Relaxed structures: Fm-3m Cu(100) on Fm-3m ScS(100)

2 cells of Cu(100) on 1 of ScS(100), with [010] along [011]; the film is strained by +3.1% and +3.1% in the plane and −4.7% along its normal. The learned potential PET-MAD placed the film on the substrate, for up to three pairs of terminations. DFT then relaxed up to 6 Å on each side of the interface, with the rest of the substrate held and the rest of the film rigid, and the same atoms of each slab alone.

The interface (14 Cu, 5 S and 5 Sc atoms), relaxed in r2SCAN+rVV10:
24
Lattice="3.6805 0 0 0 3.6805 0 0 0 36" pbc="T T F"
S 1.84 1.835 6.509
Sc 0 3.675 6.814
Sc 1.841 1.836 9.194
S 3.679 3.676 9.276
Sc 0 0 11.819
S 1.84 1.84 11.819
Sc 1.852 1.831 14.397
S 0.011 3.672 14.425
Sc 0.012 0.023 16.996
S 1.855 1.841 16.99
Cu 2.053 1.255 19.306
Cu 0.206 3.116 19.563
Cu 0.211 1.271 21.119
Cu 2.049 3.107 21.128
Cu 2.054 1.265 22.816
Cu 0.214 3.102 22.826
Cu 0.216 1.26 24.506
Cu 2.056 3.1 24.506
Cu 2.055 1.26 26.175
Cu 0.214 3.101 26.175
Cu 0.213 1.259 27.88
Cu 2.053 3.1 27.88
Cu 2.053 1.259 29.518
Cu 0.212 3.099 29.518

The slab of Fm-3m ScS(100) alone (5 S and 5 Sc atoms), relaxed in r2SCAN+rVV10:
10
Lattice="3.6805 0 0 0 3.6805 0 0 0 24" pbc="T T F"
S 1.84 1.835 6.688
Sc 0 3.675 6.993
Sc 1.841 1.836 9.372
S 3.679 3.676 9.455
Sc 0 0 11.998
S 1.84 1.84 11.998
S 0 0.001 14.54
Sc 1.841 1.841 14.637
Sc 3.68 0.002 16.978
S 1.84 1.842 17.328

The strained slab of Fm-3m Cu(100) alone (14 Cu atoms), relaxed in r2SCAN+rVV10:
14
Lattice="3.6805 0 0 0 3.6805 0 0 0 23.04" pbc="T T F"
Cu 2.079 1.235 6.51
Cu 0.238 3.075 6.509
Cu 0.24 1.236 8.148
Cu 2.078 3.075 8.15
Cu 2.081 1.235 9.852
Cu 0.24 3.078 9.85
Cu 0.241 1.236 11.52
Cu 2.081 3.076 11.52
Cu 2.08 1.236 13.189
Cu 0.24 3.077 13.189
Cu 0.238 1.235 14.893
Cu 2.079 3.076 14.893
Cu 2.078 1.235 16.531
Cu 0.238 3.075 16.531
